Relaxed structures from a DFT study of the 180° domain wall on (10-10) in wurtzite Al0.926Sc0.037B0.037N

They can include metastable forms and reference structures, such as a clean host or a free molecule. Learned potentials proposed many of the starting structures, and made any amorphous part.

The alloy with the wall at one place (100 Al, 4 B, 108 N and 4 Sc atoms), relaxed in r2SCAN+rVV10:
216
Lattice="9.9013 0 0.0044 0 9.306 0.0003 0.0102 1.5534 24.2391" pbc="T T T"
Al 9.654 2.259 0.946
N 7.72 5.344 0.927
Al 9.65 5.324 0.943
N 7.654 8.423 0.935
N 7.718 2.249 0.956
Al 4.584 2.279 0.977
N 2.644 2.421 1.029
N 2.639 5.163 1.033
Al 4.581 5.308 0.983
N 2.706 8.426 0.953
Al 4.628 8.427 0.966
Al 9.579 8.434 0.952
N 0.269 0.686 1.797
Al 2.139 0.725 1.8
N 5.188 0.703 1.802
Al 7.091 0.681 1.779
N 0.47 3.792 1.794
B 2.092 3.796 1.796
N 5.243 3.794 1.81
Al 7.112 3.813 1.771
Al 2.134 6.842 1.825
N 0.257 6.886 1.824
N 5.2 6.864 1.82
Al 7.099 6.866 1.813
N 2.627 3.798 3.402
N 7.711 0.582 3.546
Al 4.544 3.805 3.543
N 7.784 3.913 3.504
N 2.7 0.682 3.595
Al 4.59 0.686 3.596
Al 9.584 0.66 3.591
Al 9.658 3.822 3.57
N 2.734 6.882 3.607
Al 4.619 6.872 3.607
N 7.672 6.866 3.633
Al 9.562 6.88 3.62
Al 2.132 2.256 4.448
N 5.089 2.275 4.447
N 0.194 2.239 4.509
Sc 7.162 2.287 4.531
N 0.264 5.349 4.525
Al 2.151 5.328 4.474
N 5.197 5.311 4.488
Al 7.1 5.315 4.521
N 0.261 8.43 4.489
Al 2.144 8.432 4.488
N 5.195 8.43 4.464
Al 7.088 8.415 4.489
Al 4.623 8.433 6.248
N 2.736 2.266 6.264
Al 4.646 2.278 6.257
Al 9.561 2.295 6.343
N 2.786 5.316 6.282
Al 4.694 5.316 6.303
Al 9.537 5.308 6.31
N 2.725 8.445 6.285
N 7.68 8.44 6.286
Al 9.571 8.435 6.273
N 7.61 5.174 6.388
N 7.669 2.44 6.545
N 5.259 0.698 7.015
N 0.214 0.693 7.157
Al 2.116 0.702 7.154
Al 7.121 0.727 7.192
N 0.307 3.811 7.187
Al 2.168 3.793 7.197
N 5.402 3.778 7.203
B 7.079 3.777 7.241
N 0.249 6.881 7.16
Al 2.156 6.882 7.178
N 5.201 6.901 7.192
Al 7.093 6.857 7.195
N 7.619 3.823 8.804
Al 9.538 3.808 8.927
N 2.625 0.697 8.958
Sc 4.689 0.697 8.977
N 7.619 0.679 9.003
Al 9.55 0.683 8.962
N 2.769 3.772 8.997
Al 4.681 3.814 8.985
N 2.716 6.914 8.999
Al 4.614 6.878 8.996
N 7.691 6.901 8.969
Al 9.577 6.898 8.955
N 0.218 2.25 9.812
N 0.251 5.347 9.822
Al 7.084 5.346 9.815
Al 2.114 2.221 9.9
Al 7.118 2.291 9.853
Al 2.147 5.335 9.865
N 5.207 5.353 9.879
N 0.229 8.443 9.859
Al 7.112 8.413 9.911
Al 2.111 8.481 9.902
N 5.248 2.365 9.989
N 5.231 8.325 9.982
Al 9.627 2.225 11.62
N 7.681 5.341 11.623
Al 9.575 5.36 11.611
Al 4.581 2.223 11.741
N 7.743 2.243 11.652
N 2.747 5.35 11.66
Al 4.632 5.348 11.677
Al 9.622 8.45 11.674
Al 4.567 8.471 11.733
N 7.742 8.456 11.687
N 2.665 2.063 11.769
N 2.652 8.624 11.763
N 0.292 3.801 12.37
Al 2.179 3.764 12.536
Al 7.125 3.789 12.513
N 0.25 6.883 12.53
Al 2.164 6.931 12.535
Al 7.112 6.902 12.52
N 0.44 10.001 12.475
B 2.075 9.991 12.52
N 5.238 9.995 12.531
Al 7.12 10.003 12.516
N 5.201 3.795 12.567
N 5.177 6.905 12.55
N 2.311 9.983 14.212
Sc 0.175 3.814 14.397
N 2.298 3.824 14.417
Al 5.319 3.805 14.426
N 7.309 3.803 14.407
Al 0.351 6.929 14.416
N 2.261 6.9 14.395
Al 5.299 6.914 14.409
N 7.207 6.915 14.397
Al 0.413 9.969 14.364
Al 5.301 9.982 14.392
N 7.214 9.983 14.394
Al 2.851 2.225 15.193
N 4.744 2.229 15.244
Al 2.84 8.436 15.245
N 9.638 2.082 15.339
Al 7.775 2.191 15.293
Al 2.85 5.389 15.296
N 4.736 5.367 15.26
Al 7.754 5.404 15.32
N 4.713 8.454 15.278
Al 7.805 8.454 15.276
N 9.703 8.467 15.287
N 9.622 5.51 15.401
N 2.259 2.195 17.017
Al 5.301 2.224 17.039
Al 0.372 2.194 17.076
N 7.199 2.242 17.083
Al 0.408 5.428 17.122
Al 5.238 5.377 17.06
N 7.141 5.359 17.101
N 2.323 8.295 17.133
Al 0.402 8.416 17.088
Al 5.25 8.435 17.08
N 7.159 8.438 17.069
N 2.318 5.534 17.158
N 4.661 3.786 17.804
Al 2.8 3.816 17.912
Al 7.819 3.804 17.944
N 9.735 3.804 17.93
B 2.874 6.901 17.947
N 4.522 6.901 17.966
Al 7.767 6.905 17.969
N 9.636 6.924 17.993
Al 2.84 9.95 17.97
N 4.729 10.001 17.979
Al 7.782 9.983 17.966
N 9.686 9.967 17.986
N 2.313 6.912 19.533
Al 0.372 3.791 19.747
N 2.298 3.78 19.74
Al 0.401 6.916 19.715
Al 5.251 6.922 19.748
N 7.159 6.896 19.745
Sc 5.259 3.789 19.753
N 7.332 3.793 19.753
Al 0.362 9.981 19.764
N 2.245 9.989 19.756
Al 5.316 9.973 19.778
N 7.215 9.997 19.765
Al 2.818 5.388 20.591
Al 7.814 5.366 20.641
N 9.719 5.368 20.631
Al 2.849 8.427 20.598
Al 7.786 8.433 20.642
N 4.685 2.12 20.747
Al 2.817 2.215 20.678
Al 7.825 2.234 20.66
N 9.716 2.236 20.662
N 4.678 5.465 20.734
N 4.726 8.447 20.664
N 9.688 8.43 20.657
Al 0.372 5.35 22.426
N 7.201 5.348 22.441
N 2.239 5.357 22.395
Al 0.377 8.444 22.44
N 2.261 8.42 22.424
N 7.196 8.434 22.433
Al 0.374 2.237 22.462
Al 5.31 2.226 22.503
N 7.204 2.248 22.452
N 2.248 2.25 22.486
Al 5.301 5.371 22.495
Al 5.305 8.433 22.464
Al 2.79 3.841 23.337
N 4.712 3.798 23.341
Al 7.8 3.799 23.315
N 9.712 3.803 23.303
Al 2.791 6.859 23.342
Al 7.805 6.899 23.305
N 9.719 6.893 23.305
Al 2.838 9.981 23.31
N 4.753 9.977 23.346
Al 7.774 9.984 23.304
N 9.693 9.987 23.314
N 4.707 6.908 23.366

The alloy with the wall at one place (100 Al, 4 B, 108 N and 4 Sc atoms), relaxed in r2SCAN+rVV10:
216
Lattice="9.9013 0 -0.0028 0 9.306 0.0001 -0.0075 1.5528 24.2372" pbc="T T T"
N 2.671 5.317 0.752
N 7.625 2.248 0.921
N 2.717 2.255 0.938
Al 4.619 2.252 0.945
Al 9.542 2.279 0.942
Al 4.562 5.327 0.879
N 7.612 5.34 0.921
Al 9.537 5.312 0.941
N 7.597 8.45 0.898
Sc 9.722 8.452 0.927
N 2.601 8.475 0.988
Al 4.585 8.464 0.967
N 5.165 0.711 1.821
Al 7.068 0.694 1.799
N 0.236 3.797 1.809
Al 2.11 3.782 1.777
N 5.163 3.811 1.818
Al 7.059 3.797 1.808
Al 2.141 6.823 1.775
N 5.15 6.869 1.758
Al 7.046 6.893 1.775
Al 2.134 0.787 1.883
N 0.281 0.852 1.901
N 0.284 6.74 1.895
Al 4.562 0.746 3.603
N 7.707 0.715 3.594
Al 9.605 0.742 3.647
Al 4.548 3.762 3.614
N 7.706 3.781 3.595
Al 9.619 3.776 3.616
N 2.71 6.864 3.588
Al 4.6 6.868 3.556
N 7.652 6.876 3.579
Al 9.546 6.851 3.629
N 2.646 0.863 3.728
N 2.633 3.641 3.672
N 5.217 8.454 4.314
Al 7.103 8.453 4.44
B 2.08 2.243 4.507
Al 7.093 2.247 4.485
N 0.445 2.257 4.531
N 5.218 2.251 4.487
N 0.237 5.326 4.541
Al 2.12 5.296 4.516
N 5.168 5.327 4.487
Al 7.08 5.325 4.485
N 0.205 8.437 4.49
Al 2.097 8.465 4.484
N 2.639 2.247 6.081
Al 4.563 2.27 6.24
N 7.714 2.253 6.259
Al 9.609 2.255 6.284
N 2.705 5.346 6.304
Al 4.599 5.313 6.294
N 7.66 5.327 6.281
Al 9.546 5.327 6.312
N 2.605 8.43 6.28
Sc 4.673 8.438 6.28
N 7.598 8.441 6.281
Al 9.532 8.44 6.292
Al 2.084 0.708 7.113
Al 2.116 3.772 7.141
N 0.2 0.689 7.195
Al 7.11 0.732 7.185
N 5.23 0.837 7.23
N 0.239 3.79 7.211
N 5.169 3.773 7.171
Al 7.071 3.777 7.165
N 0.194 6.89 7.207
Al 2.086 6.888 7.199
Al 7.099 6.858 7.206
N 5.231 6.758 7.268
N 2.711 0.705 8.908
Al 4.59 0.72 8.975
N 7.674 0.691 8.991
Al 9.562 0.691 9.008
N 2.707 3.764 8.959
Al 4.59 3.788 8.97
N 7.659 3.779 8.962
Al 9.551 3.777 8.997
N 2.702 6.9 9
Al 4.588 6.86 9.015
N 7.67 6.898 9.005
Al 9.553 6.9 9.015
Al 7.054 2.244 9.842
Al 2.13 5.325 9.837
Al 7.082 5.328 9.843
Al 7.056 8.45 9.85
N 5.138 8.453 9.827
N 0.256 2.24 9.878
Al 2.173 2.205 9.871
N 5.139 2.25 9.856
N 0.215 5.334 9.853
N 5.162 5.317 9.87
N 0.262 8.448 9.876
Al 2.179 8.491 9.866
Al 0.357 2.201 11.748
Al 5.194 2.228 11.72
N 7.127 2.245 11.703
Al 0.311 5.332 11.725
N 2.232 5.327 11.719
Al 5.265 5.326 11.735
N 7.191 5.321 11.712
Al 0.362 8.483 11.747
Al 5.181 8.465 11.714
N 7.116 8.455 11.728
N 2.297 2.062 11.799
N 2.302 8.626 11.797
Al 7.731 10.017 12.542
Al 2.802 3.74 12.594
N 4.68 3.781 12.604
Al 7.748 3.766 12.589
N 9.646 3.766 12.582
Al 2.801 6.929 12.572
N 4.67 6.89 12.567
Al 7.75 6.888 12.551
N 9.655 6.909 12.572
B 2.846 10.002 12.566
N 4.469 10.001 12.562
N 9.6 9.994 12.583
N 2.308 10.002 14.17
N 7.129 6.787 14.315
Al 0.392 10 14.325
Al 5.187 10.035 14.328
N 7.061 10.124 14.274
Al 0.319 3.778 14.382
N 2.202 3.781 14.375
Al 5.283 3.772 14.386
N 7.176 3.767 14.409
Al 0.352 6.891 14.372
N 2.243 6.888 14.368
Al 5.256 6.866 14.355
Al 2.787 2.227 15.242
N 4.682 5.317 15.242
Al 2.813 8.465 15.217
N 9.743 8.464 15.242
N 4.676 2.247 15.3
Al 7.745 2.215 15.296
N 9.647 2.21 15.254
Al 2.798 5.327 15.257
Al 7.754 5.319 15.264
N 9.646 5.342 15.253
N 4.752 8.459 15.256
Sc 7.671 8.492 15.301
Al 0.322 5.334 17.046
N 2.208 5.328 17.047
Al 5.273 5.333 17.017
N 2.192 8.488 17.026
Al 0.25 2.214 17.071
N 2.161 2.216 17.051
Al 5.306 2.204 17.08
N 7.176 5.358 17.066
Al 0.294 8.475 17.062
Al 5.282 8.505 17.081
N 7.229 2.07 17.161
N 7.189 8.626 17.323
N 4.647 6.906 17.785
Al 2.793 3.779 17.947
N 4.706 3.782 17.943
N 9.632 3.796 17.946
Al 2.772 6.908 17.895
N 9.674 6.894 17.937
Al 7.745 3.757 17.966
Al 7.785 6.93 17.996
Al 2.776 10 17.97
N 4.644 10.011 17.97
B 7.774 9.977 18.013
N 9.434 9.986 17.962
N 7.241 10.013 19.583
Al 0.33 3.801 19.735
N 7.166 3.812 19.748
Al 0.345 6.888 19.739
N 2.271 6.902 19.732
Sc 5.213 6.901 19.744
Al 0.259 10.001 19.736
Al 5.311 10.03 19.718
N 2.215 3.799 19.758
Al 5.269 3.77 19.751
N 7.279 6.88 19.777
N 2.157 9.992 19.759
Al 2.803 2.235 20.633
N 4.699 2.232 20.635
Al 7.755 2.245 20.586
N 9.632 2.268 20.605
N 9.68 8.428 20.637
Al 7.785 8.466 20.607
N 4.63 5.218 20.707
Al 7.793 5.334 20.665
N 9.7 5.342 20.671
Al 2.774 5.354 20.691
Al 2.773 8.453 20.689
N 4.64 8.599 20.7
Al 5.258 2.24 22.44
N 7.149 2.238 22.389
Al 0.322 2.267 22.386
N 2.212 2.254 22.433
N 7.12 5.355 22.436
Al 0.369 8.384 22.435
N 7.103 8.45 22.399
Al 5.229 5.328 22.456
Al 0.372 5.391 22.491
Al 5.207 8.477 22.465
N 2.275 5.526 22.557
N 2.274 8.268 22.56
N 9.643 9.985 23.131
N 4.513 6.894 23.237
Al 2.792 3.837 23.316
N 4.704 3.782 23.324
Al 7.718 3.794 23.281
N 9.656 3.806 23.296
B 2.872 6.884 23.297
Al 7.714 6.908 23.28
N 9.595 6.903 23.308
Al 2.756 9.97 23.329
N 4.659 10.021 23.347
Al 7.724 9.993 23.258

The alloy with the wall at one place (100 Al, 4 B, 108 N and 4 Sc atoms), relaxed in r2SCAN+rVV10:
216
Lattice="9.9013 0 0 0 9.3061 0 -0.0145 1.5529 24.2371" pbc="T T T"
N 2.667 5.317 0.752
N 7.62 2.248 0.919
N 2.712 2.255 0.937
Al 4.614 2.252 0.946
Al 9.537 2.279 0.945
Al 4.557 5.328 0.881
N 7.606 5.34 0.919
Al 9.532 5.313 0.943
N 7.592 8.45 0.896
Sc 9.717 8.451 0.929
N 2.596 8.474 0.987
Al 4.58 8.464 0.969
N 5.159 0.71 1.822
Al 7.062 0.694 1.797
N 0.23 3.797 1.807
Al 2.103 3.782 1.775
N 5.157 3.811 1.817
Al 7.052 3.798 1.805
Al 2.135 6.823 1.775
N 5.143 6.87 1.761
Al 7.039 6.893 1.773
Al 2.127 0.787 1.881
N 0.275 0.852 1.9
N 0.278 6.739 1.895
Al 4.555 0.745 3.606
N 7.699 0.714 3.593
Al 4.542 3.762 3.615
N 7.697 3.782 3.592
Al 9.612 3.777 3.617
N 2.702 6.863 3.588
Al 4.593 6.869 3.561
N 7.644 6.877 3.577
Al 9.538 6.852 3.632
Al 9.598 0.742 3.65
N 2.638 0.863 3.725
N 2.624 3.64 3.671
N 5.205 8.455 4.322
Al 7.09 8.453 4.436
B 2.069 2.246 4.496
Al 7.081 2.248 4.477
N 0.436 2.259 4.527
N 5.208 2.251 4.488
N 0.229 5.327 4.541
Al 2.11 5.296 4.511
N 5.159 5.326 4.487
Al 7.068 5.326 4.478
N 0.198 8.436 4.488
Al 2.088 8.465 4.478
N 2.634 2.248 6.076
Al 4.548 2.269 6.245
N 7.711 2.257 6.25
Al 9.595 2.26 6.285
N 2.7 5.347 6.302
Al 4.584 5.313 6.3
N 7.66 5.326 6.273
Al 9.536 5.327 6.32
N 2.598 8.432 6.278
Sc 4.656 8.441 6.298
N 7.599 8.441 6.275
Al 9.518 8.437 6.296
Al 2.083 0.713 7.085
Al 2.131 3.77 7.121
N 5.144 3.772 7.149
Al 7.072 3.778 7.133
N 0.172 0.69 7.162
Al 7.122 0.733 7.158
N 5.211 0.842 7.212
N 0.228 3.792 7.186
N 5.22 6.757 7.241
N 0.171 6.889 7.191
Al 2.091 6.888 7.177
Al 7.114 6.859 7.181
Al 0.316 0.692 9.034
N 2.234 0.704 8.975
N 7.224 0.69 9.036
N 2.258 3.761 9.032
Al 5.259 3.783 9.027
N 7.182 3.786 9.007
Al 5.305 0.718 9.057
Al 0.341 3.783 9.051
Al 0.302 6.895 9.068
N 2.222 6.909 9.067
Al 5.303 6.869 9.083
N 7.225 6.896 9.06
Al 2.818 2.198 9.921
N 4.691 2.244 9.916
N 9.665 2.24 9.928
Al 7.771 2.252 9.895
Al 2.816 5.335 9.897
N 4.697 5.326 9.925
Al 7.771 5.321 9.895
N 9.653 5.327 9.916
Al 2.814 8.491 9.905
N 4.7 8.453 9.884
Al 7.775 8.452 9.921
N 9.666 8.456 9.937
Al 0.377 2.201 11.718
Al 5.233 2.231 11.703
N 7.135 2.246 11.668
Al 0.34 5.332 11.704
N 2.231 5.329 11.7
Al 5.288 5.327 11.709
N 7.184 5.32 11.687
Al 0.383 8.487 11.722
Al 5.223 8.463 11.7
N 7.132 8.457 11.704
N 2.293 2.067 11.782
N 2.299 8.621 11.776
Al 2.811 3.742 12.6
N 4.7 3.782 12.603
Al 7.753 3.768 12.595
N 9.662 3.768 12.582
Al 2.809 6.931 12.579
N 4.689 6.891 12.568
Al 7.757 6.885 12.559
N 9.673 6.907 12.573
B 2.853 10.002 12.567
N 4.487 10.001 12.562
Al 7.741 10.022 12.551
N 9.616 9.997 12.585
N 2.319 10.002 14.164
N 7.138 6.787 14.317
Al 0.399 10.002 14.32
Al 5.19 10.037 14.326
N 7.067 10.128 14.273
Al 0.327 3.778 14.377
N 2.212 3.782 14.376
Al 5.29 3.774 14.384
N 7.184 3.768 14.409
Al 0.359 6.892 14.368
N 2.253 6.888 14.37
Al 5.262 6.865 14.355
Al 2.795 2.228 15.242
N 4.69 5.318 15.244
Al 2.822 8.466 15.217
N 9.75 8.466 15.245
N 4.684 2.248 15.301
Al 7.754 2.216 15.298
N 9.655 2.211 15.258
Al 2.807 5.328 15.26
Al 7.764 5.32 15.267
N 9.655 5.342 15.257
N 4.761 8.46 15.258
Sc 7.679 8.495 15.302
N 2.167 2.216 17.05
Al 0.328 5.335 17.046
N 2.214 5.328 17.049
Al 5.279 5.333 17.018
N 2.198 8.489 17.026
Al 0.256 2.215 17.07
Al 5.312 2.205 17.081
N 7.182 5.359 17.067
Al 0.299 8.476 17.061
Al 5.288 8.506 17.082
N 7.235 2.07 17.161
N 7.195 8.627 17.322
N 4.652 6.907 17.787
Al 2.798 3.779 17.948
N 4.71 3.782 17.945
N 9.637 3.797 17.949
Al 2.777 6.909 17.896
N 9.679 6.895 17.94
Al 7.75 3.757 17.967
Al 7.79 6.93 17.997
Al 2.781 10.001 17.97
N 4.648 10.011 17.971
B 7.779 9.978 18.012
N 9.438 9.987 17.965
N 7.244 10.013 19.583
Al 0.332 3.801 19.736
N 7.168 3.812 19.748
Al 0.347 6.889 19.739
N 2.273 6.903 19.732
Sc 5.216 6.901 19.746
Al 0.261 10.001 19.736
Al 5.313 10.031 19.719
N 2.217 3.799 19.758
Al 5.272 3.77 19.752
N 7.282 6.88 19.777
N 2.159 9.993 19.759
Al 2.804 2.235 20.634
N 4.7 2.233 20.636
Al 7.756 2.246 20.586
N 9.633 2.268 20.608
N 9.681 8.428 20.639
Al 7.787 8.466 20.607
N 4.631 5.218 20.708
Al 7.795 5.334 20.665
N 9.702 5.342 20.674
Al 2.775 5.354 20.691
Al 2.774 8.454 20.689
N 4.641 8.6 20.701
Al 5.257 2.24 22.441
N 7.148 2.238 22.388
Al 0.321 2.268 22.386
N 2.211 2.254 22.433
N 7.118 5.355 22.435
Al 0.367 8.384 22.435
N 7.102 8.451 22.397
Al 5.228 5.328 22.457
Al 0.37 5.391 22.492
Al 5.206 8.478 22.465
N 2.274 5.526 22.556
N 2.273 8.268 22.559
N 9.64 9.985 23.133
N 4.51 6.894 23.237
Al 2.79 3.838 23.315
N 4.702 3.782 23.325
Al 7.716 3.794 23.28
N 9.654 3.806 23.298
B 2.87 6.884 23.296
Al 7.712 6.909 23.279
N 9.593 6.903 23.31
Al 2.754 9.97 23.329
N 4.657 10.021 23.348
Al 7.722 9.993 23.257

The alloy with the wall at one place (100 Al, 4 B, 108 N and 4 Sc atoms), relaxed in r2SCAN+rVV10:
216
Lattice="9.9013 0 0 0 9.3061 0 -0.0145 1.5529 24.2371" pbc="T T T"
N 2.68 5.318 0.755
N 7.634 2.249 0.923
N 2.726 2.256 0.941
Al 4.628 2.254 0.95
Al 9.551 2.28 0.947
Al 4.57 5.329 0.885
N 7.62 5.341 0.923
Al 9.546 5.314 0.945
N 7.606 8.451 0.9
Sc 9.732 8.453 0.932
N 2.61 8.476 0.991
Al 4.593 8.465 0.973
N 5.172 0.712 1.826
Al 7.076 0.696 1.801
N 0.243 3.798 1.81
Al 2.117 3.784 1.781
N 5.17 3.813 1.824
Al 7.066 3.799 1.811
Al 2.149 6.824 1.779
N 5.157 6.87 1.764
Al 7.053 6.894 1.777
Al 2.141 0.788 1.887
N 0.288 0.854 1.902
N 0.291 6.741 1.896
Al 4.565 0.747 3.608
N 7.711 0.716 3.596
Al 4.552 3.763 3.62
N 7.709 3.782 3.597
Al 9.623 3.777 3.618
N 2.713 6.864 3.593
Al 4.603 6.868 3.562
N 7.655 6.877 3.581
Al 9.549 6.852 3.631
Al 9.609 0.743 3.651
N 2.65 0.863 3.732
N 2.637 3.642 3.677
N 5.218 8.455 4.319
Al 7.104 8.454 4.442
B 2.082 2.245 4.511
Al 7.095 2.248 4.488
N 0.446 2.259 4.53
N 5.219 2.251 4.496
N 0.239 5.327 4.539
Al 2.123 5.296 4.522
N 5.169 5.327 4.495
Al 7.081 5.326 4.488
N 0.207 8.437 4.488
Al 2.099 8.466 4.488
N 2.637 2.249 6.086
Al 4.559 2.271 6.248
N 7.712 2.254 6.262
Al 9.607 2.257 6.282
N 2.705 5.346 6.312
Al 4.596 5.313 6.304
N 7.657 5.328 6.283
Al 9.544 5.328 6.309
N 2.606 8.43 6.285
Sc 4.671 8.44 6.286
N 7.593 8.442 6.283
Al 9.528 8.438 6.29
Al 2.088 0.709 7.122
N 0.2 0.689 7.182
Al 7.099 0.734 7.189
N 5.218 0.839 7.246
N 0.239 3.794 7.205
Al 2.12 3.772 7.153
N 5.165 3.772 7.184
Al 7.067 3.777 7.172
N 0.194 6.888 7.2
Al 2.09 6.889 7.211
Al 7.094 6.858 7.212
N 5.225 6.761 7.28
N 2.7 0.705 8.924
Al 4.596 0.722 8.998
N 7.65 0.691 8.986
Al 9.541 0.69 8.978
N 2.701 3.757 8.976
Al 4.598 3.778 8.986
N 7.644 3.783 8.966
Al 9.544 3.786 8.983
N 2.693 6.907 9.018
Al 4.593 6.868 9.029
N 7.656 6.891 9.005
Al 9.546 6.891 8.999
N 0.231 2.237 9.861
Al 2.111 2.201 9.889
Al 7.062 2.244 9.878
N 5.161 2.25 9.923
N 0.224 5.334 9.879
Al 2.112 5.324 9.869
N 5.174 5.316 9.903
Al 7.063 5.326 9.872
N 0.23 8.45 9.864
Al 7.064 8.448 9.88
Al 2.112 8.495 9.885
N 5.156 8.454 9.885
N 7.709 2.237 11.649
Al 4.539 2.203 11.707
Al 9.595 2.23 11.661
N 2.704 5.32 11.664
Al 4.588 5.318 11.686
N 7.657 5.323 11.661
Al 9.548 5.339 11.678
Al 9.598 8.449 11.671
Al 4.533 8.494 11.686
N 7.699 8.451 11.672
N 2.629 8.632 11.745
N 2.629 2.062 11.751
Al 2.128 3.738 12.536
N 0.219 3.785 12.537
Al 7.101 3.765 12.548
N 0.245 6.889 12.53
Al 2.158 6.932 12.517
N 5.12 6.913 12.505
Al 7.059 6.884 12.494
N 0.419 9.997 12.474
B 2.057 9.999 12.5
N 5.194 9.993 12.513
Al 7.074 10.014 12.487
N 5.164 3.76 12.552
N 2.325 10.005 14.176
N 7.139 6.78 14.342
Al 0.425 10.005 14.346
N 7.165 10.119 14.327
Al 0.327 3.784 14.409
N 2.238 3.782 14.401
Al 5.283 3.768 14.422
N 7.199 3.761 14.443
Al 0.374 6.886 14.4
N 2.294 6.888 14.387
Al 5.241 6.869 14.383
Al 5.26 10.033 14.371
Al 2.815 2.222 15.226
Al 2.84 8.475 15.201
N 9.774 8.464 15.241
N 4.7 2.236 15.308
Al 7.795 2.222 15.31
N 9.678 2.215 15.259
Al 2.824 5.326 15.256
N 4.695 5.315 15.252
Al 7.775 5.317 15.261
N 9.661 5.346 15.265
N 4.768 8.468 15.264
Sc 7.719 8.471 15.301
N 2.191 2.216 17.047
N 2.229 5.331 17.05
Al 5.299 5.335 17.026
N 2.217 8.493 17.021
Al 0.283 2.216 17.076
Al 5.334 2.205 17.091
Al 0.345 5.337 17.055
N 7.2 5.361 17.071
Al 0.322 8.48 17.066
Al 5.31 8.508 17.087
N 7.256 2.073 17.172
N 7.215 8.63 17.325
N 4.671 6.909 17.787
Al 2.815 3.78 17.946
N 4.728 3.783 17.947
Al 2.794 6.913 17.892
N 9.696 6.9 17.941
Al 7.768 3.761 17.972
N 9.656 3.798 17.951
Al 7.805 6.934 18
Al 2.8 10.002 17.969
N 4.668 10.012 17.976
B 7.795 9.983 18.013
N 9.459 9.99 17.965
N 7.262 10.015 19.588
Al 0.35 3.803 19.739
Al 0.365 6.892 19.741
N 2.291 6.906 19.731
Sc 5.232 6.904 19.749
Al 0.279 10.003 19.738
Al 5.332 10.032 19.724
N 2.235 3.8 19.759
Al 5.289 3.772 19.756
N 7.185 3.815 19.753
N 7.298 6.883 19.781
N 2.177 9.995 19.759
Al 2.821 2.236 20.635
N 4.716 2.235 20.639
Al 7.773 2.248 20.59
N 9.65 2.27 20.61
N 9.698 8.431 20.641
Al 7.803 8.469 20.611
N 4.647 5.221 20.71
Al 7.811 5.337 20.669
N 9.719 5.345 20.675
Al 2.791 5.356 20.692
Al 2.79 8.456 20.69
N 4.657 8.602 20.704
Al 5.272 2.241 22.445
N 7.163 2.24 22.391
Al 0.337 2.269 22.389
N 2.226 2.256 22.435
N 7.134 5.357 22.438
Al 0.383 8.386 22.438
N 7.117 8.452 22.401
Al 5.243 5.33 22.46
Al 0.386 5.393 22.494
Al 5.221 8.479 22.47
N 2.29 5.528 22.558
N 2.288 8.27 22.562
N 9.655 9.987 23.135
N 4.525 6.896 23.241
Al 2.804 3.84 23.319
N 4.717 3.785 23.328
Al 7.73 3.796 23.283
N 9.668 3.808 23.3
B 2.885 6.886 23.298
Al 7.726 6.91 23.282
N 9.607 6.905 23.312
Al 2.769 9.972 23.332
Al 7.737 9.995 23.26
N 4.672 10.023 23.352
